Relaxed structures from a DFT study of Mg on Ga's site at the Ga core of the 90° Shockley partial in GaAs (F-43m)

They can include metastable forms and reference structures, such as a clean host or a free molecule. Learned potentials proposed many of the starting structures, and made any amorphous part.

The defect in the dipole's cell (As288Ga287Mg, net moment 1 μB), relaxed in r2SCAN:
576
Lattice="19.6274 -19.6999 0.0151 21.968 19.6999 -0.0305 0 0 16.0337" pbc="T T T"
As 15.685 -13.535 0.012
Ga 18.006 -12.714 0.01
As 10.979 -10.265 0.02
As 17.968 -10.252 0.01
Ga 20.288 -9.437 0.006
As 20.317 -6.977 0.01
As 27.199 -6.983 -0.001
Ga 22.635 -6.153 0.003
Ga 29.504 -6.191 0.014
Ga 8.598 -6.146 0.018
Ga 15.691 -6.141 0.003
As 8.514 -3.69 0.016
As 22.752 -3.693 0.002
As 29.561 -3.737 0
Ga 3.83 -2.865 0.008
Ga 18.171 -2.866 0.003
As 3.565 -0.405 0.006
As 18.494 -0.419 -0.002
Ga 1.201 0.418 0
Ga 7.892 0.432 0.035
As 35.457 2.822 0.007
As 21.133 2.873 0
As 14.376 3.02 0.025
Ga 23.47 3.707 -0.008
Ga 37.769 3.706 -0.009
Ga 9.871 3.811 -0.001
Ga 16.658 3.772 0.022
As 30.603 6.093 0.02
As 16.719 6.204 0.016
As 23.58 6.161 -0.002
Ga 32.942 6.945 -0.002
Ga 12.143 7.013 0.002
Ga 19.014 7.007 0.006
Ga 25.913 6.969 -0.001
As 12.135 9.436 -0.006
As 25.946 9.431 -0.003
As 19.028 9.451 0.006
Ga 14.435 10.227 0.028
Ga 28.273 10.248 0.005
Ga 21.327 10.271 -0.003
As 21.289 12.724 -0.005
As 28.246 12.713 -0.009
Ga 16.692 13.48 -0.008
Ga 23.593 13.546 -0.011
As 23.492 16.001 -0.018
Ga 18.856 16.803 -0.017
Ga 30.597 3.605 0.064
As 14.406 12.66 0.06
Ga 31.876 -3.009 0.186
Ga 13.878 0.645 0.327
As 32.439 -0.621 0.677
Ga 11.68 0.63 1.456
As 34.715 -0.608 1.755
As 12.255 -3.598 1.89
As 28.764 -0.473 1.922
Ga 24.309 0.424 1.928
As 16.997 -16.818 2.014
Ga 19.303 -15.99 2.008
As 19.177 -13.536 2.01
As 26.047 -13.497 1.988
Ga 14.473 -12.753 2.018
Ga 21.482 -12.72 2.002
As 14.465 -10.267 2.012
As 21.438 -10.262 2.007
As 28.304 -10.241 1.996
Ga 30.613 -9.491 2.008
Ga 9.818 -9.41 2.03
Ga 16.797 -9.436 2.016
Ga 23.739 -9.433 2.005
As 30.602 -7.069 2.006
As 16.831 -6.963 2.022
As 23.762 -6.981 2.006
As 9.83 -6.919 2.017
Ga 19.168 -6.153 2.015
Ga 26.066 -6.169 1.999
Ga 12.179 -6.081 1.961
As 5.035 -3.677 2.022
As 19.288 -3.69 2.02
As 26.154 -3.714 1.993
Ga 35.105 -3.025 2.008
Ga 21.627 -2.858 2.001
Ga 28.461 -2.929 1.997
Ga 14.688 -2.815 1.996
As 21.946 -0.409 1.984
Ga 4.671 0.419 2.043
Ga 17.502 0.42 2.046
Ga 39.296 0.427 1.97
As 4.25 2.867 1.994
As 17.724 2.876 2.02
As 24.631 2.87 1.985
As 10.986 2.952 1.954
Ga 34.161 3.561 2.007
Ga 20.027 3.708 2.013
Ga 27.011 3.659 1.99
Ga 6.493 3.766 1.962
Ga 13.226 3.849 1.998
As 27.088 6.13 1.996
As 34.104 6.063 1.994
As 20.131 6.162 2.01
As 13.279 6.261 2.018
Ga 29.438 6.932 2.031
Ga 8.698 7.033 1.964
Ga 15.585 7.006 2.02
Ga 22.441 6.99 2.005
As 15.585 9.437 2.027
As 22.475 9.446 2.004
As 29.462 9.42 2.008
Ga 17.876 10.258 2.012
Ga 24.79 10.268 2.001
As 17.832 12.702 2.011
As 24.765 12.729 1.996
Ga 20.12 13.532 1.998
Ga 27.083 13.561 1.999
As 20.01 15.984 1.989
Ga 22.292 16.82 1.977
As 21.998 19.279 1.951
Ga 32.89 -6.293 2.107
Ga 7.355 -2.806 2.052
As 15.217 -0.402 2.083
As 31.707 2.763 2.117
As 32.852 -3.868 2.212
As 7.057 -0.345 2.17
Ga 31.023 0.382 2.393
As 11.796 -0.385 3.712
Ga 11.181 -2.775 3.934
As 38.087 -0.427 3.916
Ga 27.636 0.392 3.898
Ga 35.692 0.403 3.917
As 20.444 -16.828 4.016
Ga 22.733 -15.997 4.013
As 15.678 -13.546 4.019
As 22.618 -13.547 4.011
Ga 18.001 -12.723 4.014
Ga 24.904 -12.717 4.006
As 10.984 -10.28 4.025
As 17.967 -10.26 4.017
As 24.86 -10.273 4.009
Ga 27.151 -9.467 4.003
Ga 13.305 -9.404 4.013
Ga 20.286 -9.443 4.012
As 20.316 -6.983 4.015
As 27.149 -7.037 4.005
As 13.324 -6.914 3.999
Ga 29.459 -6.326 4.009
Ga 22.629 -6.155 4.009
Ga 15.676 -6.117 4.03
Ga 8.673 -6.024 4.022
As 29.449 -3.915 3.987
As 36.224 -3.751 4.042
As 22.74 -3.698 4.005
As 15.773 -3.646 4.048
As 8.701 -3.514 4.019
Ga 3.784 -2.884 4.009
Ga 18.154 -2.85 4.029
Ga 25.057 -2.876 3.994
As 3.441 -0.429 3.979
As 25.325 -0.424 3.972
Ga 1.124 0.416 3.982
Ga 20.862 0.423 4.031
As 28.145 2.818 4.017
As 14.297 2.878 3.976
As 21.154 2.873 4.011
As 35.422 2.851 3.999
As 7.58 3.009 3.985
Ga 16.59 3.698 4.016
Ga 23.489 3.701 3.998
Ga 37.76 3.692 3.982
Ga 9.852 3.832 3.958
As 16.686 6.15 4.02
As 23.598 6.162 4.002
As 9.848 6.256 3.956
Ga 32.944 6.927 4.008
Ga 12.138 7.037 4.015
Ga 18.985 6.974 4.012
Ga 25.93 6.98 3.999
As 19.01 9.424 4.012
As 25.971 9.449 3.999
As 12.13 9.459 4.013
Ga 14.44 10.21 4.039
Ga 21.31 10.255 4.007
Ga 28.302 10.287 4.006
As 21.27 12.708 4.003
As 28.307 12.772 3.996
Ga 16.684 13.501 4.022
Ga 23.571 13.53 3.995
As 23.456 15.983 3.985
Ga 18.845 16.821 3.985
As 18.513 -0.406 4.092
Ga 14.083 0.405 4.081
Ga 30.572 3.604 4.114
As 30.595 6.09 4.061
As 14.419 12.633 4.073
Ga 31.665 -3.042 4.21
Ga 8.092 0.623 4.231
As 31.139 -0.639 4.685
Ga 10.304 0.615 5.327
As 28.85 -0.631 5.752
Ga 39.235 0.413 5.945
As 10.947 2.932 5.92
As 21.964 19.281 5.949
As 16.963 -16.828 6.023
Ga 19.275 -16.002 6.021
As 19.161 -13.544 6.023
As 26.041 -13.502 6.022
Ga 14.509 -12.71 6.027
Ga 21.468 -12.728 6.02
As 21.426 -10.271 6.02
As 14.482 -10.238 6.018
As 28.302 -10.248 6.006
Ga 30.604 -9.47 6.03
Ga 9.819 -9.418 6.027
Ga 16.812 -9.427 6.023
Ga 23.726 -9.446 6.013
As 16.844 -6.963 6.024
As 23.743 -6.996 6.015
As 30.595 -7.048 6.035
As 9.828 -6.927 6.02
Ga 19.178 -6.153 6.023
Ga 26.048 -6.203 6.013
Ga 12.168 -6.068 6.019
As 26.108 -3.757 6.005
As 4.995 -3.714 6.005
As 19.298 -3.695 6.026
As 12.223 -3.578 6.024
Ga 28.41 -3.033 5.974
Ga 21.636 -2.865 6.017
Ga 35.057 -2.916 6.031
Ga 7.297 -2.828 5.985
As 34.756 -0.459 5.971
As 6.738 -0.417 5.967
As 21.956 -0.417 6.035
Ga 4.463 0.407 6.013
Ga 24.284 0.432 6.003
As 4.234 2.871 6.003
As 17.697 2.869 6.024
As 24.615 2.876 6.011
Ga 13.232 3.732 5.978
Ga 20.016 3.693 6.012
Ga 26.978 3.687 5.998
Ga 34.239 3.675 6.043
Ga 6.491 3.759 6.013
As 27.077 6.148 6.01
As 34.158 6.141 6.013
As 13.26 6.177 5.999
As 20.124 6.15 6.014
Ga 8.698 7.02 5.97
Ga 15.557 6.976 6.023
Ga 22.437 6.975 6.006
Ga 29.424 6.956 6.043
As 15.573 9.414 6.041
As 22.468 9.432 6.007
As 29.457 9.434 6.017
Ga 17.866 10.239 6.016
Ga 24.784 10.249 6.003
As 17.828 12.684 6.018
As 24.748 12.707 5.996
Ga 20.109 13.534 6.003
Ga 27.063 13.532 5.991
As 19.997 15.989 5.995
Ga 22.278 16.822 5.985
Ga 32.891 -6.277 6.083
As 32.849 -3.854 6.149
Ga 14.629 -2.791 6.073
Ga 17.327 0.426 6.093
As 31.902 2.829 6.122
As 14.939 -0.34 6.225
Ga 32.474 0.434 6.404
As 10.149 -0.4 7.614
Ga 10.799 -2.782 7.919
As 25.486 -0.425 7.939
Ga 27.887 0.407 7.887
Ga 9.844 3.793 7.908
As 20.442 -16.831 8.025
Ga 22.734 -16.005 8.027
As 15.682 -13.541 8.033
As 22.625 -13.547 8.022
Ga 18.001 -12.718 8.033
Ga 24.904 -12.687 8.018
As 10.981 -10.269 8.038
As 17.967 -10.254 8.031
As 24.87 -10.246 8.019
Ga 13.308 -9.418 8.027
Ga 20.285 -9.439 8.028
Ga 27.17 -9.446 8.013
As 20.315 -6.978 8.03
As 27.179 -7.006 8.019
As 13.339 -6.935 8.013
Ga 22.632 -6.155 8.024
Ga 29.478 -6.22 8.033
Ga 8.592 -6.147 8.016
Ga 15.689 -6.14 8.034
As 29.514 -3.782 8.014
As 36.207 -3.759 8.023
As 8.501 -3.695 7.995
As 15.802 -3.678 8.042
As 22.75 -3.694 8.023
Ga 3.795 -2.883 8.016
Ga 18.166 -2.868 8.037
Ga 25.071 -2.866 8.01
As 3.429 -0.431 8.041
As 38.212 -0.431 7.986
Ga 1.1 0.408 8.013
Ga 7.84 0.368 7.953
Ga 20.82 0.421 8.026
Ga 35.882 0.354 7.992
As 28.186 2.847 7.977
As 35.446 2.812 8.027
As 7.623 2.861 7.979
As 21.131 2.868 8.024
As 14.357 3.01 8.018
Ga 23.469 3.701 8.014
Ga 37.753 3.697 8.014
Ga 16.644 3.761 8.024
As 30.604 6.092 8.041
As 9.835 6.221 7.965
As 16.709 6.194 8.027
As 23.579 6.156 8.016
Ga 32.945 6.939 8.021
Ga 12.133 7.001 7.992
Ga 19.004 6.998 8.017
Ga 25.913 6.964 8.016
As 12.131 9.427 8.004
As 19.019 9.443 8.02
As 25.944 9.424 8.012
Ga 14.427 10.227 8.042
Ga 28.271 10.242 8.021
Ga 21.317 10.264 8.01
As 21.273 12.716 8.006
As 28.241 12.705 8.003
Ga 16.676 13.501 8.014
Ga 23.575 13.534 7.999
As 23.462 15.987 7.987
Ga 18.837 16.81 8.002
As 18.482 -0.42 8.064
Ga 30.597 3.605 8.088
As 14.396 12.662 8.08
Ga 31.801 -3.004 8.178
Ga 13.889 0.629 8.29
As 32.287 -0.653 8.577
Ga 11.594 0.709 9.205
As 12.184 -3.534 9.917
As 34.688 -0.523 9.919
As 10.975 2.994 9.9
As 16.99 -16.825 10.036
Ga 19.293 -15.996 10.033
As 19.176 -13.541 10.031
As 26.053 -13.517 10.003
Ga 14.471 -12.756 10.039
Ga 21.48 -12.723 10.028
As 14.465 -10.269 10.032
As 21.438 -10.267 10.028
As 28.31 -10.257 10.013
Ga 30.616 -9.49 10.019
Ga 9.815 -9.41 10.042
Ga 16.797 -9.438 10.037
Ga 23.737 -9.437 10.026
As 30.606 -7.068 10.021
As 16.831 -6.967 10.046
As 23.759 -6.986 10.026
As 9.818 -6.917 10.025
Ga 19.169 -6.156 10.037
Ga 26.062 -6.177 10.02
Ga 12.153 -6.039 9.982
As 4.99 -3.718 10.026
As 19.29 -3.694 10.046
As 26.149 -3.723 10.016
Ga 7.294 -2.85 9.997
Ga 21.63 -2.861 10.025
Ga 28.453 -2.936 10.017
Ga 35.106 -2.92 10.04
Ga 14.63 -2.824 10.027
As 28.745 -0.48 9.964
As 6.949 -0.431 10.017
As 21.95 -0.413 10.015
Ga 4.619 0.4 10.018
Ga 24.314 0.421 9.953
Ga 39.298 0.418 10.001
As 4.272 2.86 10.005
As 17.696 2.872 10.036
As 24.632 2.867 10.006
Ga 34.175 3.545 10.039
Ga 6.536 3.74 9.99
Ga 20.011 3.699 10.03
Ga 27.012 3.658 10.009
Ga 13.218 3.869 9.979
As 27.088 6.128 10.014
As 34.106 6.054 10.018
As 20.119 6.153 10.024
As 13.275 6.276 10.018
Ga 8.705 7.011 9.976
Ga 15.583 7.01 10.028
Ga 22.431 6.98 10.02
As 15.583 9.441 10.041
As 22.463 9.436 10.017
As 29.46 9.416 10.026
Ga 17.873 10.261 10.025
Ga 24.778 10.253 10.014
As 17.829 12.704 10.022
As 24.744 12.709 10.007
Ga 20.116 13.533 10.013
Ga 27.059 13.531 10.008
As 20.006 15.982 10.002
Ga 22.287 16.815 9.995
As 21.994 19.273 9.998
Ga 32.886 -6.253 10.12
As 15.09 -0.398 10.14
Ga 17.423 0.422 10.094
As 31.718 2.745 10.132
Ga 29.44 6.928 10.051
As 32.856 -3.826 10.201
Ga 31.02 0.362 10.374
As 11.331 -0.299 11.716
Ga 27.627 0.397 11.923
Ga 35.831 0.401 11.901
Mg 8.362 0.466 11.928
Ga 9.854 3.819 11.928
As 20.462 -16.83 12.033
Ga 22.757 -16.011 12.026
As 22.631 -13.556 12.028
As 15.688 -13.543 12.036
Ga 18.007 -12.72 12.033
Ga 24.917 -12.724 12.019
As 10.978 -10.276 12.041
As 17.972 -10.26 12.034
As 24.867 -10.278 12.025
Ga 27.16 -9.474 12.018
Ga 13.298 -9.399 12.024
Ga 20.29 -9.444 12.031
As 20.321 -6.986 12.034
As 27.155 -7.043 12.023
As 13.313 -6.904 12.006
Ga 29.464 -6.324 12.022
Ga 22.633 -6.156 12.028
Ga 8.646 -6.051 12.031
Ga 15.669 -6.116 12.048
As 29.46 -3.913 12.004
As 22.747 -3.702 12.025
As 36.24 -3.747 12.038
As 8.615 -3.555 12.017
Ga 3.794 -2.888 12.028
Ga 18.141 -2.854 12.045
Ga 25.062 -2.879 12.016
Ga 11.04 -2.774 11.971
As 3.498 -0.429 12.02
As 25.326 -0.427 11.997
As 38.19 -0.425 11.995
Ga 1.169 0.415 12.015
Ga 20.841 0.422 12.045
As 28.148 2.818 12.035
As 35.446 2.844 12.032
As 7.639 2.932 11.988
As 14.25 2.924 11.992
As 21.143 2.87 12.027
Ga 16.579 3.7 12.033
Ga 23.482 3.698 12.013
Ga 37.765 3.698 12.006
As 9.872 6.246 11.979
As 16.675 6.154 12.035
As 23.59 6.158 12.018
Ga 32.944 6.928 12.023
Ga 18.981 6.971 12.027
Ga 25.924 6.975 12.015
Ga 12.151 7.051 12.024
As 19.009 9.423 12.024
As 25.961 9.443 12.015
As 12.135 9.47 12.028
Ga 21.309 10.254 12.022
Ga 28.293 10.275 12.022
As 21.271 12.708 12.017
As 28.286 12.754 12.009
Ga 16.691 13.511 12.034
Ga 23.573 13.529 12.012
As 23.463 15.983 12.001
Ga 18.867 16.822 12.01
As 15.755 -3.644 12.062
As 18.479 -0.407 12.111
Ga 13.908 0.48 12.092
Ga 30.583 3.586 12.126
As 30.599 6.079 12.08
Ga 14.444 10.227 12.051
As 14.422 12.652 12.081
Ga 31.678 -3.036 12.213
As 31.172 -0.634 12.722
As 28.868 -0.618 13.763
As 34.829 -0.464 13.936
Ga 10.942 0.667 13.906
As 16.984 -16.824 14.044
Ga 19.293 -15.999 14.037
As 19.173 -13.542 14.039
As 26.061 -13.509 14.032
Ga 14.511 -12.709 14.037
Ga 21.479 -12.727 14.033
As 21.434 -10.27 14.036
As 14.483 -10.238 14.026
As 28.315 -10.25 14.023
Ga 30.613 -9.463 14.05
Ga 9.814 -9.415 14.044
Ga 16.813 -9.429 14.036
Ga 23.734 -9.443 14.027
As 16.846 -6.966 14.034
As 23.753 -6.993 14.032
As 9.814 -6.924 14.038
Ga 19.179 -6.156 14.035
Ga 26.058 -6.198 14.027
Ga 12.156 -6.075 14.026
As 26.127 -3.752 14.025
As 5.011 -3.705 14.029
As 19.3 -3.699 14.033
As 12.195 -3.579 14.014
Ga 28.43 -3.017 13.988
Ga 21.637 -2.867 14.029
Ga 35.091 -2.925 14.029
Ga 7.315 -2.824 14.042
As 7.01 -0.388 13.993
As 21.957 -0.419 14.037
Ga 4.663 0.404 13.997
Ga 24.278 0.436 14.013
Ga 39.331 0.424 13.983
As 4.287 2.863 14.009
As 17.681 2.873 14.041
As 24.613 2.879 14.024
As 10.977 3.058 13.984
Ga 6.547 3.749 13.991
Ga 20.008 3.694 14.027
Ga 26.977 3.691 14.01
Ga 13.294 3.807 14.036
As 34.158 6.146 14.029
As 13.274 6.231 14.027
As 20.119 6.153 14.03
As 27.075 6.151 14.026
Ga 8.713 7.015 13.991
Ga 15.578 6.999 14.045
Ga 22.435 6.977 14.022
As 22.468 9.435 14.024
As 29.453 9.432 14.034
Ga 17.878 10.244 14.031
Ga 24.785 10.254 14.02
As 17.843 12.685 14.026
As 24.754 12.714 14.015
Ga 20.125 13.535 14.024
Ga 27.071 13.539 14.01
As 20.022 15.987 14.015
Ga 22.305 16.822 14.011
As 22.043 19.283 13.998
As 30.606 -7.038 14.051
Ga 32.903 -6.268 14.098
Ga 14.6 -2.783 14.077
Ga 17.268 0.434 14.092
As 31.922 2.814 14.147
Ga 34.254 3.682 14.051
Ga 29.424 6.954 14.056
As 15.582 9.432 14.055
As 32.872 -3.839 14.158
As 14.83 -0.317 14.221
Ga 32.584 0.428 14.415
As 10.212 -0.455 15.897
As 25.482 -0.421 15.948
Ga 27.881 0.413 15.889
Ga 35.939 0.382 15.914
As 20.466 -16.828 16.038
Ga 22.758 -16.005 16.024
As 22.638 -13.546 16.033
Ga 24.915 -12.681 16.023
As 24.881 -10.237 16.031
Ga 13.31 -9.426 16.034
Ga 27.182 -9.428 16.025
As 13.345 -6.949 16.011
As 36.231 -3.782 16.022
As 15.808 -3.678 16.029
Ga 10.844 -2.87 15.972
Ga 25.073 -2.863 16.02
As 38.245 -0.433 15.99
Ga 20.825 0.426 16.016
As 7.64 2.9 16.014
As 28.185 2.85 15.989
As 9.846 6.235 16.002
